Relaxed structures: R-3m Ti5Al2C3(0001) on P21/m HfS3(001)

12 cells of Ti5Al2C3(0001) on 5 of HfS3(001), with [2-1-10] along [120]; the film is strained by −2.0% and −4.1% in the plane and +1.7% along its normal. The learned potential PET-MAD placed the film on the substrate, for up to three pairs of terminations. DFT then relaxed up to 6 Å on each side of the interface, with the rest of the substrate held and the rest of the film rigid, and the same atoms of each slab alone.

The interface (24 Al, 36 C, 30 Hf, 90 S and 60 Ti atoms), relaxed in r2SCAN+rVV10:
240
Lattice="-7.1818 5.0957 0 -3.5909 -10.1914 0 0 0 53.76" pbc="T T F"
S -6.289 -8.275 7.043
S -9.873 -5.255 7.033
S -6.282 -5.255 7.033
S -2.692 -5.255 7.033
S -9.88 -3.179 7.043
S -6.289 -3.179 7.043
S -2.698 -3.179 7.043
S -6.282 -0.159 7.033
S -2.692 -0.159 7.033
S -6.289 1.917 7.043
Hf -4.49 -9.314 8.592
Hf -8.081 -4.219 8.592
Hf -4.49 -4.219 8.592
Hf -8.081 0.877 8.592
Hf -4.49 0.877 8.592
S -8.081 -6.766 9.493
S -4.49 -6.766 9.493
S -8.081 -1.671 9.493
S -4.49 -1.671 9.493
S -0.899 -1.671 9.493
S -9.876 -4.221 10.44
S -6.285 -4.221 10.44
S -2.694 -4.221 10.44
S -6.285 0.874 10.44
S -2.694 0.874 10.44
Hf -6.284 -6.768 11.338
Hf -2.693 -6.768 11.338
Hf -6.284 -1.672 11.338
Hf -2.693 -1.672 11.338
Hf -6.284 3.423 11.338
S -4.489 -7.812 12.883
S -8.079 -5.739 12.898
S -4.489 -5.739 12.898
S -8.079 -2.716 12.883
S -4.489 -2.716 12.883
S -8.079 -0.643 12.898
S -4.489 -0.643 12.898
S -0.898 -0.643 12.898
S -8.079 2.38 12.883
S -4.489 2.38 12.883
S -9.875 -4.071 15.941
S -6.284 -4.071 15.941
S -2.693 -4.071 15.941
S -6.284 1.025 15.941
S -2.693 1.025 15.941
S -6.284 -7.094 15.956
S -2.693 -7.094 15.956
S -6.284 -1.998 15.956
S -2.693 -1.998 15.956
S -6.284 3.098 15.956
Hf -4.489 -8.138 17.501
Hf -8.079 -3.042 17.501
Hf -4.489 -3.042 17.501
Hf -8.079 2.054 17.501
Hf -4.489 2.054 17.501
S -8.079 -5.589 18.403
S -4.489 -5.589 18.403
S -8.079 -0.493 18.403
S -4.489 -0.493 18.403
S -0.898 -0.493 18.403
S -6.284 -8.138 19.355
S -9.875 -3.043 19.355
S -6.284 -3.043 19.355
S -2.693 -3.043 19.355
S -6.284 2.053 19.355
Hf -9.875 -5.589 20.256
Hf -6.284 -5.589 20.256
Hf -2.693 -5.589 20.256
Hf -6.284 -0.494 20.256
Hf -2.693 -0.494 20.256
S -8.079 -6.633 21.801
S -4.489 -6.633 21.801
S -8.079 -4.561 21.817
S -4.489 -4.56 21.817
S -8.079 -1.538 21.801
S -4.489 -1.538 21.801
S -0.898 -1.538 21.801
S -8.079 0.535 21.817
S -4.489 0.535 21.817
S -0.898 0.535 21.817
S -6.284 -7.988 24.859
S -6.284 -5.915 24.875
S -2.693 -5.915 24.875
S -9.875 -2.892 24.859
S -6.284 -2.892 24.859
S -2.693 -2.892 24.859
S -6.284 -0.82 24.875
S -2.693 -0.819 24.875
S -6.284 2.203 24.859
S -6.284 4.276 24.875
Hf -8.079 -6.959 26.42
Hf -4.489 -6.959 26.42
Hf -8.079 -1.863 26.42
Hf -4.489 -1.863 26.42
Hf -0.898 -1.863 26.42
S -4.524 -4.421 27.211
S -7.999 0.668 27.336
S -8.116 -4.407 27.364
S -4.419 0.712 27.427
S -1.024 0.726 27.437
S -6.306 -6.916 28.239
S -6.262 -1.937 28.236
S -2.682 -6.908 28.265
S -2.703 -1.792 28.324
S -6.281 3.229 28.313
Hf -2.74 -4.188 28.866
Hf -6.198 -4.515 29.158
Hf -9.998 -4.416 29.156
Hf -6.165 0.479 29.207
Hf -2.804 1.01 29.529
S -7.976 -4.595 30.814
S -4.887 -3.253 30.846
S -4.496 -0.354 30.826
S -1.124 -0.413 30.757
S -5.339 -6.283 30.93
S -7.352 1.676 30.948
S -4.412 2.633 30.919
S -7.395 -1.463 30.984
S -3.062 -7.969 31.076
S -2.633 -5.011 31.098
Ti -6.03 -4.641 32.6
Ti -5.424 1.316 32.623
Ti -6.347 -7.603 32.679
Ti -3.664 -6.373 32.712
Ti -8.702 -5.955 32.683
Ti -3.356 -3.407 32.701
Ti -8.423 -2.922 32.667
Ti -5.721 -1.676 32.65
Ti -2.981 -0.374 32.697
Ti -8.106 0.037 32.703
Ti -7.848 3.04 32.748
Ti -3.95 -9.318 32.757
C -4.646 -7.77 33.846
C -7.034 -6.064 33.782
C -4.343 -4.766 33.802
C -9.418 -4.365 33.805
C -1.631 -3.485 33.832
C -6.713 -3.078 33.782
C -4.01 -1.788 33.791
C -9.113 -1.387 33.827
C -6.403 -0.119 33.806
C -3.736 1.145 33.802
C -6.139 2.856 33.799
C -1.351 -0.532 33.9
Ti -2.927 -7.892 35.11
Ti -5.335 -6.191 35.108
Ti -2.638 -4.926 35.109
Ti -7.712 -4.493 35.088
Ti -5.034 -3.219 35.094
Ti -2.343 -1.95 35.112
Ti -7.415 -1.527 35.091
Ti -4.729 -0.255 35.088
Ti -2.049 1.034 35.117
Ti -7.117 1.439 35.104
Ti -4.435 2.712 35.104
Ti -6.81 4.418 35.115
C -3.928 -9.309 36.422
C -6.328 -7.609 36.416
C -3.632 -6.336 36.411
C -8.713 -5.912 36.411
C -6.025 -4.634 36.405
C -3.333 -3.365 36.413
C -8.415 -2.939 36.408
C -5.723 -1.665 36.406
C -3.036 -0.392 36.421
C -8.118 0.031 36.408
C -5.426 1.305 36.407
C -7.818 3.003 36.419
Ti -4.624 -7.748 37.521
Ti -7.018 -6.049 37.521
Ti -4.324 -4.775 37.521
Ti -9.412 -4.351 37.521
Ti -1.631 -3.501 37.521
Ti -6.718 -3.077 37.521
Ti -4.025 -1.803 37.521
Ti -9.112 -1.378 37.521
Ti -1.332 -0.529 37.521
Ti -6.419 -0.104 37.521
Ti -3.726 1.17 37.521
Ti -6.12 2.868 37.521
Al -2.924 -7.884 39.824
Al -5.318 -6.185 39.824
Al -2.625 -4.912 39.824
Al -7.712 -4.487 39.824
Al -5.019 -3.213 39.824
Al -2.326 -1.939 39.824
Al -7.413 -1.514 39.824
Al -4.72 -0.24 39.824
Al -2.027 1.033 39.824
Al -7.114 1.458 39.824
Al -4.421 2.732 39.824
Al -6.814 4.431 39.824
Ti -4.622 -7.752 42.095
Ti -7.016 -6.053 42.095
Ti -4.323 -4.779 42.095
Ti -9.41 -4.355 42.095
Ti -1.63 -3.505 42.095
Ti -6.717 -3.081 42.095
Ti -4.024 -1.807 42.095
Ti -9.111 -1.382 42.095
Ti -1.331 -0.533 42.095
Ti -6.418 -0.108 42.095
Ti -3.724 1.166 42.095
Ti -6.118 2.864 42.095
C -3.927 -9.312 43.264
C -6.321 -7.614 43.264
C -3.627 -6.34 43.264
C -8.715 -5.915 43.264
C -6.021 -4.641 43.264
C -3.328 -3.367 43.264
C -8.415 -2.943 43.264
C -5.722 -1.669 43.264
C -3.029 -0.395 43.264
C -8.116 0.03 43.264
C -5.423 1.304 43.264
C -7.817 3.002 43.264
Ti -2.932 -7.899 44.446
Ti -5.326 -6.201 44.446
Ti -2.632 -4.927 44.446
Ti -7.72 -4.502 44.446
Ti -5.026 -3.228 44.446
Ti -2.333 -1.954 44.446
Ti -7.42 -1.53 44.446
Ti -4.727 -0.256 44.446
Ti -2.034 1.018 44.446
Ti -7.121 1.443 44.446
Ti -4.428 2.717 44.446
Ti -6.822 4.415 44.446
Al -4.629 -7.768 46.706
Al -7.023 -6.069 46.706
Al -4.33 -4.795 46.706
Al -9.417 -4.37 46.706
Al -1.637 -3.521 46.706
Al -6.724 -3.096 46.706
Al -4.031 -1.823 46.706
Al -9.118 -1.398 46.706
Al -1.337 -0.549 46.706
Al -6.425 -0.124 46.706
Al -3.731 1.15 46.706
Al -6.125 2.848 46.706

The strained slab of R-3m Ti5Al2C3(0001) alone (24 Al, 36 C and 60 Ti atoms), relaxed in r2SCAN+rVV10:
120
Lattice="-7.1818 5.0957 0 -3.5909 -10.1914 0 0 0 28" pbc="T T F"
Ti -3.931 -9.289 7.025
Ti -6.325 -7.59 7.025
Ti -3.631 -6.316 7.025
Ti -8.719 -5.892 7.025
Ti -6.026 -4.618 7.025
Ti -3.332 -3.344 7.025
Ti -8.419 -2.919 7.025
Ti -5.726 -1.645 7.025
Ti -3.033 -0.371 7.025
Ti -8.12 0.053 7.025
Ti -5.427 1.327 7.025
Ti -7.821 3.026 7.025
C -4.626 -7.729 8.106
C -7.02 -6.03 8.106
C -4.327 -4.756 8.106
C -9.414 -4.332 8.106
C -1.633 -3.482 8.106
C -6.721 -3.058 8.106
C -4.027 -1.784 8.106
C -9.114 -1.359 8.106
C -1.334 -0.51 8.106
C -6.421 -0.085 8.106
C -3.728 1.189 8.106
C -6.122 2.887 8.106
Ti -2.929 -7.869 9.432
Ti -5.323 -6.171 9.432
Ti -2.63 -4.897 9.432
Ti -7.717 -4.472 9.432
Ti -5.024 -3.198 9.432
Ti -2.331 -1.924 9.432
Ti -7.418 -1.5 9.432
Ti -4.725 -0.226 9.432
Ti -2.031 1.048 9.432
Ti -7.119 1.473 9.432
Ti -4.425 2.747 9.432
Ti -6.819 4.445 9.432
C -3.924 -9.284 10.731
C -6.318 -7.585 10.731
C -3.625 -6.311 10.731
C -8.712 -5.887 10.731
C -6.019 -4.613 10.731
C -3.326 -3.339 10.731
C -8.413 -2.914 10.731
C -5.72 -1.64 10.731
C -3.026 -0.366 10.731
C -8.113 0.058 10.731
C -5.42 1.332 10.731
C -7.814 3.031 10.731
Ti -4.618 -7.723 11.838
Ti -7.012 -6.024 11.838
Ti -4.319 -4.75 11.838
Ti -9.406 -4.326 11.838
Ti -1.626 -3.476 11.838
Ti -6.713 -3.052 11.838
Ti -4.02 -1.778 11.838
Ti -9.107 -1.353 11.838
Ti -1.326 -0.504 11.838
Ti -6.413 -0.079 11.838
Ti -3.72 1.195 11.838
Ti -6.114 2.893 11.838
Al -2.919 -7.859 14.142
Al -5.312 -6.16 14.142
Al -2.619 -4.887 14.142
Al -7.707 -4.462 14.142
Al -5.013 -3.188 14.142
Al -2.32 -1.914 14.142
Al -7.407 -1.489 14.142
Al -4.714 -0.215 14.142
Al -2.021 1.058 14.142
Al -7.108 1.483 14.142
Al -4.415 2.757 14.142
Al -6.809 4.456 14.142
Ti -4.616 -7.727 16.412
Ti -7.01 -6.028 16.412
Ti -4.317 -4.754 16.412
Ti -9.404 -4.33 16.412
Ti -1.624 -3.48 16.412
Ti -6.711 -3.056 16.412
Ti -4.018 -1.782 16.412
Ti -9.105 -1.357 16.412
Ti -1.325 -0.508 16.412
Ti -6.412 -0.083 16.412
Ti -3.719 1.191 16.412
Ti -6.113 2.889 16.412
C -3.921 -9.288 17.581
C -6.315 -7.589 17.581
C -3.622 -6.315 17.581
C -8.709 -5.89 17.581
C -6.016 -4.617 17.581
C -3.322 -3.343 17.581
C -8.409 -2.918 17.581
C -5.716 -1.644 17.581
C -3.023 -0.37 17.581
C -8.11 0.055 17.581
C -5.417 1.329 17.581
C -7.811 3.027 17.581
Ti -2.926 -7.874 18.764
Ti -5.32 -6.176 18.764
Ti -2.627 -4.902 18.764
Ti -7.714 -4.477 18.764
Ti -5.021 -3.203 18.764
Ti -2.327 -1.929 18.764
Ti -7.415 -1.505 18.764
Ti -4.721 -0.231 18.764
Ti -2.028 1.043 18.764
Ti -7.115 1.468 18.764
Ti -4.422 2.742 18.764
Ti -6.816 4.44 18.764
Al -4.623 -7.743 21.023
Al -7.017 -6.044 21.023
Al -4.324 -4.77 21.023
Al -9.411 -4.346 21.023
Al -1.631 -3.496 21.023
Al -6.718 -3.072 21.023
Al -4.025 -1.798 21.023
Al -9.112 -1.373 21.023
Al -1.332 -0.524 21.023
Al -6.419 -0.099 21.023
Al -3.725 1.175 21.023
Al -6.119 2.873 21.023
